Relaxed structures: F-43m GaSb(110) on Fm-3m RbI(100)

6 cells of GaSb(110) on 6 of RbI(100), with [1-1-1] along [011]; the film is strained by +3.7% and −2.2% in the plane and −0.4% along its normal. The learned potential PET-MAD placed the film on the substrate, for up to three pairs of terminations. DFT then relaxed up to 6 Å on each side of the interface, with the rest of the substrate held and the rest of the film rigid, and the same atoms of each slab alone.

The interface (66 Ga, 30 I, 30 Rb and 66 Sb atoms), relaxed in r2SCAN+rVV10:
192
Lattice="10.3452 0 0 0 15.5178 0 0 0 53.76" pbc="T T F"
Rb 0.001 0.005 6.827
Rb 5.174 0.005 6.827
I 2.586 2.59 6.803
I 7.758 2.59 6.803
Rb 0.001 5.177 6.827
Rb 5.174 5.177 6.827
I 2.586 7.763 6.803
I 7.758 7.763 6.803
Rb 0.001 10.35 6.827
Rb 5.174 10.35 6.827
I 2.586 12.936 6.803
I 7.758 12.936 6.803
I 5.168 0.002 10.473
I 10.34 0.002 10.473
Rb 2.597 2.596 10.465
Rb 7.77 2.596 10.465
I 5.168 5.175 10.473
I 10.34 5.175 10.473
Rb 2.597 7.769 10.465
Rb 7.77 7.769 10.465
I 5.168 10.347 10.473
I 10.34 10.347 10.473
Rb 2.597 12.942 10.465
Rb 7.77 12.942 10.465
Rb 0 0 14.13
Rb 5.173 0 14.13
I 2.586 2.586 14.13
I 7.759 2.586 14.13
Rb 0 5.173 14.13
Rb 5.173 5.173 14.13
I 2.586 7.759 14.13
I 7.759 7.759 14.13
Rb 0 10.345 14.13
Rb 5.173 10.345 14.13
I 2.586 12.931 14.13
I 7.759 12.931 14.13
Rb 2.589 2.566 17.732
Rb 2.568 7.779 17.714
I 5.204 10.322 17.728
Rb 2.571 12.884 17.728
Rb 7.735 2.575 17.767
I 0.036 5.117 17.816
Rb 7.761 7.703 17.827
I 10.291 10.335 17.784
Rb 7.747 12.954 17.81
I 0.024 0.022 17.878
I 5.124 0.01 17.851
I 5.117 5.139 17.908
I 2.565 7.805 21.24
I 2.555 12.849 21.25
I 7.736 2.59 21.315
Rb 5.185 10.294 21.335
I 7.656 12.953 21.446
Rb 0.033 5.153 21.491
I 7.824 7.674 21.469
Rb 10.289 10.352 21.492
Rb 10.297 15.447 21.604
Rb 5.111 15.473 21.591
Rb 5.16 5.232 21.691
I 2.534 2.561 22.805
Sb 2.445 14.548 24.947
Sb 5.904 1.579 24.991
Sb 9.325 4.189 24.991
Sb 2.45 6.747 24.968
Sb 5.873 9.366 24.981
Sb 9.351 11.935 24.993
Ga 3.291 1.52 25.383
Ga 6.837 3.929 25.71
Ga 10.305 6.521 25.734
Ga 3.376 9.11 25.713
Ga 6.845 11.72 25.698
Ga 10.319 14.284 25.724
Ga 6.55 0.451 27.293
Sb 2.312 3.03 27.327
Ga 10.034 3.011 27.291
Ga 3.064 5.597 27.303
Ga 6.561 8.173 27.282
Ga 10.006 10.787 27.308
Ga 3.086 13.388 27.264
Sb 9.187 0.455 27.376
Sb 5.709 5.622 27.365
Sb 9.195 8.225 27.379
Sb 2.289 10.814 27.379
Sb 5.728 13.407 27.364
Ga 3.121 1.704 29.488
Sb 5.752 1.72 29.492
Ga 6.577 4.278 29.511
Sb 9.206 4.298 29.48
Sb 2.306 6.896 29.497
Ga 10.023 6.859 29.519
Ga 3.133 9.453 29.514
Sb 5.761 9.473 29.477
Ga 6.569 12.042 29.504
Sb 9.2 12.069 29.494
Ga 10.035 14.626 29.516
Sb 2.316 14.653 29.484
Ga 6.571 0.407 31.648
Sb 9.195 0.433 31.647
Sb 2.298 3.02 31.647
Ga 10.019 2.993 31.648
Ga 3.122 5.58 31.648
Sb 5.746 5.606 31.647
Ga 6.571 8.166 31.648
Sb 9.195 8.192 31.647
Sb 2.298 10.778 31.647
Ga 10.019 10.752 31.648
Ga 3.122 13.339 31.648
Sb 5.746 13.365 31.647
Ga 3.122 1.7 33.798
Sb 5.746 1.726 33.798
Ga 6.571 4.287 33.798
Sb 9.195 4.313 33.798
Sb 2.298 6.899 33.798
Ga 10.019 6.873 33.798
Ga 3.122 9.459 33.798
Sb 5.746 9.485 33.798
Ga 6.571 12.045 33.798
Sb 9.195 12.072 33.798
Ga 10.019 14.632 33.798
Sb 2.298 14.658 33.798
Ga 6.571 0.407 35.949
Sb 9.195 0.433 35.948
Sb 2.298 3.02 35.948
Ga 10.019 2.993 35.949
Ga 3.122 5.58 35.949
Sb 5.746 5.606 35.948
Ga 6.571 8.166 35.949
Sb 9.195 8.192 35.948
Sb 2.298 10.778 35.948
Ga 10.019 10.752 35.949
Ga 3.122 13.339 35.949
Sb 5.746 13.365 35.948
Ga 3.122 1.7 38.099
Sb 5.746 1.726 38.099
Ga 6.571 4.287 38.099
Sb 9.195 4.313 38.099
Sb 2.298 6.899 38.099
Ga 10.019 6.873 38.099
Ga 3.122 9.459 38.099
Sb 5.746 9.485 38.099
Ga 6.571 12.045 38.099
Sb 9.195 12.072 38.099
Ga 10.019 14.632 38.099
Sb 2.298 14.658 38.099
Ga 6.571 0.407 40.25
Sb 9.195 0.433 40.249
Sb 2.298 3.02 40.249
Ga 10.019 2.993 40.25
Ga 3.122 5.58 40.25
Sb 5.746 5.606 40.249
Ga 6.571 8.166 40.25
Sb 9.195 8.192 40.249
Sb 2.298 10.778 40.249
Ga 10.019 10.752 40.25
Ga 3.122 13.339 40.25
Sb 5.746 13.365 40.249
Ga 3.126 1.686 42.386
Sb 5.757 1.707 42.415
Ga 6.574 4.272 42.386
Sb 9.206 4.293 42.415
Sb 2.309 6.88 42.415
Ga 10.022 6.859 42.386
Ga 3.126 9.445 42.386
Sb 5.757 9.466 42.415
Ga 6.574 12.031 42.386
Sb 9.206 12.052 42.415
Sb 2.309 14.639 42.415
Ga 10.022 14.617 42.386
Sb 9.182 0.447 44.52
Sb 2.285 3.033 44.52
Sb 5.734 5.619 44.52
Sb 9.182 8.206 44.52
Sb 2.285 10.792 44.52
Sb 5.734 13.378 44.52
Ga 6.551 0.428 44.635
Ga 10 3.014 44.635
Ga 3.103 5.6 44.635
Ga 6.551 8.187 44.635
Ga 10 10.773 44.635
Ga 3.103 13.359 44.635
Ga 3.399 1.332 46.175
Ga 6.848 3.918 46.175
Ga 10.296 6.504 46.175
Ga 3.399 9.091 46.175
Ga 6.848 11.677 46.175
Ga 10.296 14.263 46.175
Sb 5.886 1.585 46.952
Sb 9.334 4.171 46.952
Sb 2.437 6.757 46.952
Sb 5.886 9.344 46.952
Sb 9.334 11.93 46.952
Sb 2.437 14.516 46.952

The strained slab of F-43m GaSb(110) alone (66 Ga and 66 Sb atoms), relaxed in r2SCAN+rVV10:
132
Lattice="10.3452 0 0 0 15.5178 0 0 0 35.84" pbc="T T F"
Sb 5.894 1.59 6.921
Sb 9.341 4.176 6.922
Sb 2.443 6.762 6.923
Sb 5.891 9.349 6.923
Sb 9.34 11.937 6.924
Sb 2.445 14.523 6.923
Ga 3.407 1.344 7.688
Ga 6.854 3.929 7.688
Ga 10.301 6.515 7.689
Ga 3.404 9.101 7.688
Ga 6.853 11.688 7.688
Ga 10.303 14.275 7.688
Ga 6.554 0.433 9.243
Ga 10.002 3.02 9.244
Ga 3.105 5.606 9.244
Ga 6.553 8.192 9.244
Ga 10.002 10.778 9.244
Ga 3.105 13.365 9.243
Sb 9.187 0.457 9.343
Sb 2.291 3.043 9.344
Sb 5.739 5.629 9.344
Sb 9.187 8.216 9.344
Sb 2.29 10.802 9.344
Sb 5.739 13.389 9.344
Ga 3.13 1.691 11.486
Sb 5.76 1.714 11.451
Ga 6.578 4.278 11.486
Sb 9.208 4.301 11.452
Sb 2.311 6.887 11.451
Ga 10.026 6.864 11.486
Ga 3.129 9.45 11.486
Sb 5.76 9.473 11.451
Ga 6.578 12.037 11.486
Sb 9.208 12.06 11.451
Sb 2.311 14.646 11.451
Ga 10.026 14.623 11.486
Ga 6.574 0.41 13.62
Sb 9.198 0.436 13.619
Sb 2.301 3.022 13.619
Ga 10.022 2.996 13.62
Ga 3.126 5.582 13.62
Sb 5.75 5.608 13.619
Ga 6.574 8.168 13.62
Sb 9.198 8.195 13.619
Sb 2.301 10.781 13.619
Ga 10.022 10.755 13.62
Ga 3.126 13.341 13.62
Sb 5.75 13.367 13.619
Ga 3.126 1.703 15.77
Sb 5.75 1.729 15.769
Ga 6.574 4.289 15.77
Sb 9.198 4.315 15.769
Sb 2.301 6.902 15.769
Ga 10.022 6.875 15.77
Ga 3.126 9.462 15.77
Sb 5.75 9.488 15.769
Ga 6.574 12.048 15.77
Sb 9.198 12.074 15.769
Ga 10.022 14.634 15.77
Sb 2.301 14.66 15.769
Ga 6.574 0.41 17.921
Sb 9.198 0.436 17.92
Sb 2.301 3.022 17.92
Ga 10.022 2.996 17.921
Ga 3.126 5.582 17.921
Sb 5.75 5.608 17.92
Ga 6.574 8.168 17.921
Sb 9.198 8.195 17.92
Sb 2.301 10.781 17.92
Ga 10.022 10.755 17.921
Ga 3.126 13.341 17.921
Sb 5.75 13.367 17.92
Ga 3.126 1.703 20.071
Sb 5.75 1.729 20.07
Ga 6.574 4.289 20.071
Sb 9.198 4.315 20.07
Sb 2.301 6.902 20.07
Ga 10.022 6.875 20.071
Ga 3.126 9.462 20.071
Sb 5.75 9.488 20.07
Ga 6.574 12.048 20.071
Sb 9.198 12.074 20.07
Ga 10.022 14.634 20.071
Sb 2.301 14.66 20.07
Ga 6.574 0.41 22.221
Sb 9.198 0.436 22.221
Sb 2.301 3.022 22.221
Ga 10.022 2.996 22.221
Ga 3.126 5.582 22.221
Sb 5.75 5.608 22.221
Ga 6.574 8.168 22.221
Sb 9.198 8.195 22.221
Sb 2.301 10.781 22.221
Ga 10.022 10.755 22.221
Ga 3.126 13.341 22.221
Sb 5.75 13.367 22.221
Ga 3.129 1.688 24.358
Sb 5.761 1.71 24.387
Ga 6.577 4.275 24.358
Sb 9.209 4.296 24.387
Sb 2.312 6.882 24.387
Ga 10.025 6.861 24.358
Ga 3.129 9.447 24.358
Sb 5.761 9.469 24.387
Ga 6.577 12.034 24.358
Sb 9.209 12.055 24.387
Sb 2.312 14.641 24.387
Ga 10.025 14.62 24.358
Sb 9.185 0.449 26.492
Sb 2.289 3.035 26.492
Sb 5.737 5.622 26.492
Sb 9.185 8.208 26.492
Sb 2.289 10.794 26.492
Sb 5.737 13.381 26.492
Ga 6.555 0.43 26.606
Ga 10.003 3.017 26.606
Ga 3.106 5.603 26.606
Ga 6.555 8.189 26.606
Ga 10.003 10.775 26.606
Ga 3.106 13.362 26.606
Ga 3.403 1.334 28.147
Ga 6.851 3.921 28.147
Ga 10.299 6.507 28.147
Ga 3.403 9.093 28.147
Ga 6.851 11.68 28.147
Ga 10.299 14.266 28.147
Sb 5.889 1.587 28.924
Sb 9.337 4.173 28.924
Sb 2.44 6.76 28.924
Sb 5.889 9.346 28.924
Sb 9.337 11.932 28.924
Sb 2.44 14.519 28.924
